Relaxed structures: Pm-3m HoTl(110) on P6/mmm YGa2(0001)

4 cells of HoTl(110) on 5 of YGa2(0001), with [001] along [1-100]; the film is strained by −1.4% and −3.4% in the plane and +2.8% along its normal. The learned potential PET-MAD placed the film on the substrate, for up to three pairs of terminations. DFT then relaxed up to 6 Å on each side of the interface, with the rest of the substrate held and the rest of the film rigid, and the same atoms of each slab alone.

The interface (30 Ga, 20 Ho, 20 Tl and 15 Y atoms), relaxed in r2SCAN+rVV10:
85
Lattice="0 7.2119 0 -10.4095 -3.606 0 0 0 38.4" pbc="T T F"
Y -8.336 -0.003 7.342
Y -4.172 -0.003 7.342
Y -0.008 -0.003 7.342
Y -6.254 3.603 7.342
Y -2.09 3.602 7.342
Ga -8.33 -2.406 9.238
Ga -6.248 -1.205 9.245
Ga -6.248 1.2 9.238
Ga -2.085 1.2 9.238
Ga -8.33 2.401 9.245
Ga -4.166 2.401 9.245
Ga -0.002 2.401 9.245
Ga -4.167 4.806 9.238
Ga -0.003 4.806 9.238
Ga -2.084 6.006 9.245
Y -8.328 -0.003 11.296
Y -4.165 -0.003 11.296
Y -6.246 3.603 11.296
Y -2.083 3.603 11.296
Y -0.001 7.209 11.296
Ga -8.325 -2.406 13.286
Ga -10.406 1.201 13.279
Ga -6.246 1.202 13.293
Ga -2.078 1.203 13.276
Ga -4.167 4.808 13.29
Ga -10.405 -1.205 13.379
Ga -6.245 -1.206 13.369
Ga -8.326 2.403 13.354
Ga -4.166 2.398 13.366
Ga -2.081 6.004 13.355
Y -10.392 3.589 15.345
Y -8.309 0.01 15.38
Y -4.153 0 15.365
Y -6.25 3.598 15.375
Y -2.106 3.609 15.352
Ga -10.386 -1.193 17.143
Ga -6.269 -1.206 17.232
Ga -10.398 1.176 17.327
Ga -4.16 2.378 17.316
Ga -2.054 5.993 17.253
Ga -6.262 1.194 17.363
Ga -2.039 1.22 17.354
Ga -8.339 2.401 17.377
Ga -4.167 4.837 17.413
Ga -8.344 -2.404 17.51
Ho -8.277 -0.028 19.451
Ho -2.602 3.574 19.536
Ho -3.33 -0.038 19.646
Tl -0.419 1.554 19.994
Tl -5.522 1.971 20.046
Tl -5.547 5.178 20.035
Tl -0.439 5.595 20.032
Ho -8.169 3.545 20.166
Tl -2.986 1.755 22.534
Ho -0.386 3.542 22.531
Tl -3.007 5.34 22.544
Ho -5.633 -0.059 22.55
Tl -8.216 -1.795 22.675
Ho -0.437 -0.058 22.668
Tl -8.215 1.676 22.678
Ho -5.567 3.544 22.683
Tl -5.604 -1.861 25.336
Ho -8.207 -0.058 25.336
Ho -3.002 -0.058 25.336
Tl -5.604 1.745 25.336
Tl -0.4 1.745 25.336
Ho -8.207 3.548 25.336
Ho -3.002 3.548 25.336
Tl -0.4 5.351 25.336
Tl -8.205 -1.862 28.109
Ho -5.606 -0.06 28.067
Ho -0.401 -0.06 28.067
Tl -8.205 1.744 28.109
Tl -3 1.744 28.109
Ho -5.606 3.546 28.067
Ho -0.401 3.546 28.067
Tl -3 5.35 28.109
Ho -8.217 -0.08 30.858
Ho -3.012 -0.08 30.858
Ho -8.217 3.526 30.858
Ho -3.012 3.526 30.858
Tl -5.617 -1.882 30.972
Tl -5.617 1.724 30.972
Tl -0.412 1.724 30.972
Tl -0.412 5.33 30.972

The strained slab of Pm-3m HoTl(110) alone (20 Ho and 20 Tl atoms), relaxed in r2SCAN+rVV10:
40
Lattice="0 7.2119 0 -10.4095 -3.606 0 0 0 25.6" pbc="T T F"
Tl -5.608 -1.88 7.22
Tl -5.609 1.726 7.219
Tl -0.404 1.725 7.22
Tl -0.404 5.332 7.221
Ho -8.209 -0.077 7.374
Ho -3.004 -0.076 7.372
Ho -8.208 3.53 7.37
Ho -3.004 3.529 7.37
Tl -8.187 -1.868 10.083
Ho -5.585 -0.061 10.07
Ho -0.38 -0.062 10.07
Tl -8.187 1.74 10.084
Tl -2.982 1.739 10.084
Ho -5.584 3.544 10.07
Ho -0.38 3.544 10.071
Tl -2.982 5.345 10.083
Tl -5.569 -1.849 12.794
Ho -8.171 -0.046 12.794
Ho -2.966 -0.046 12.794
Tl -5.569 1.757 12.794
Tl -0.364 1.757 12.794
Ho -8.171 3.56 12.794
Ho -2.966 3.56 12.794
Tl -0.364 5.363 12.794
Ho -5.57 -0.049 15.525
Ho -0.365 -0.049 15.525
Ho -5.57 3.557 15.525
Ho -0.365 3.557 15.525
Tl -8.169 -1.851 15.567
Tl -8.169 1.755 15.567
Tl -2.964 1.755 15.567
Tl -2.964 5.361 15.567
Ho -8.181 -0.069 18.316
Ho -2.976 -0.069 18.316
Ho -8.181 3.537 18.316
Ho -2.976 3.537 18.316
Tl -5.581 -1.871 18.43
Tl -5.581 1.735 18.43
Tl -0.376 1.735 18.43
Tl -0.376 5.341 18.43

The interface (30 Ga, 20 Ho, 20 Tl and 15 Y atoms), relaxed in r2SCAN+rVV10:
85
Lattice="0 7.2119 0 -10.4095 -3.606 0 0 0 38.4" pbc="T T F"
Ga -8.332 -2.408 7.228
Ga -6.25 -1.207 7.234
Ga -6.25 1.198 7.228
Ga -2.087 1.198 7.228
Ga -8.332 2.399 7.234
Ga -4.168 2.399 7.234
Ga -0.004 2.399 7.234
Ga -4.168 4.804 7.228
Ga -0.005 4.804 7.228
Ga -2.086 6.005 7.234
Y -8.328 -0.003 9.047
Y -4.164 -0.003 9.047
Y -6.246 3.603 9.047
Y -2.082 3.603 9.047
Y 0 7.209 9.047
Ga -8.329 -2.405 11.083
Ga -6.247 -1.204 11.098
Ga -6.247 1.201 11.083
Ga -2.083 1.201 11.083
Ga -8.329 2.402 11.098
Ga -4.165 2.402 11.098
Ga -0.001 2.402 11.098
Ga -4.165 4.807 11.083
Ga -0.001 4.807 11.083
Ga -2.083 6.008 11.098
Y -8.337 -0.001 13.094
Y -4.159 -0.005 13.088
Y -0.011 -0.004 13.094
Y -6.246 3.604 13.087
Y -2.083 3.606 13.106
Ga -6.248 -1.204 15.082
Ga -8.338 2.399 15.095
Ga -4.171 2.398 15.11
Ga -0.005 2.4 15.13
Ga -2.084 6.001 15.11
Ga -8.344 -2.4 15.218
Ga -6.241 1.201 15.219
Ga -10.407 1.198 15.305
Ga -2.083 1.203 15.26
Ga -4.179 4.8 15.285
Y -8.234 0.002 17.144
Y -4.122 -0.006 17.112
Y -6.362 3.606 17.105
Y -0.017 -0.005 17.152
Y -2.113 3.615 17.167
Tl -2.285 5.702 19.536
Tl -7.502 -1.854 19.62
Tl -2.292 1.618 19.573
Tl -7.529 1.945 19.614
Ho -10.216 0.074 20.113
Ho -4.688 3.68 20.125
Ho -5.068 0.07 20.312
Ho -10.044 3.68 20.437
Ho -7.529 0.041 22.665
Ho -2.304 0.04 22.711
Ho -7.447 3.644 22.691
Ho -2.287 3.645 22.657
Tl -4.89 1.876 22.821
Tl -4.884 5.433 22.817
Tl -10.112 -1.702 22.868
Tl -10.119 1.803 22.864
Tl -7.38 -1.751 25.495
Ho -9.982 0.052 25.495
Ho -4.777 0.052 25.495
Tl -7.38 1.855 25.495
Tl -2.175 1.855 25.495
Ho -9.982 3.658 25.495
Ho -4.777 3.658 25.495
Tl -2.175 5.461 25.495
Ho -7.381 0.049 28.226
Ho -2.176 0.049 28.226
Ho -7.381 3.655 28.226
Ho -2.176 3.655 28.226
Tl -9.98 -1.752 28.267
Tl -9.98 1.854 28.267
Tl -4.775 1.854 28.267
Tl -4.775 5.46 28.267
Ho -9.992 0.029 31.017
Ho -4.787 0.029 31.017
Ho -9.992 3.635 31.017
Ho -4.787 3.635 31.017
Tl -7.392 -1.773 31.131
Tl -7.392 1.833 31.131
Tl -2.187 1.833 31.131
Tl -2.187 5.439 31.131
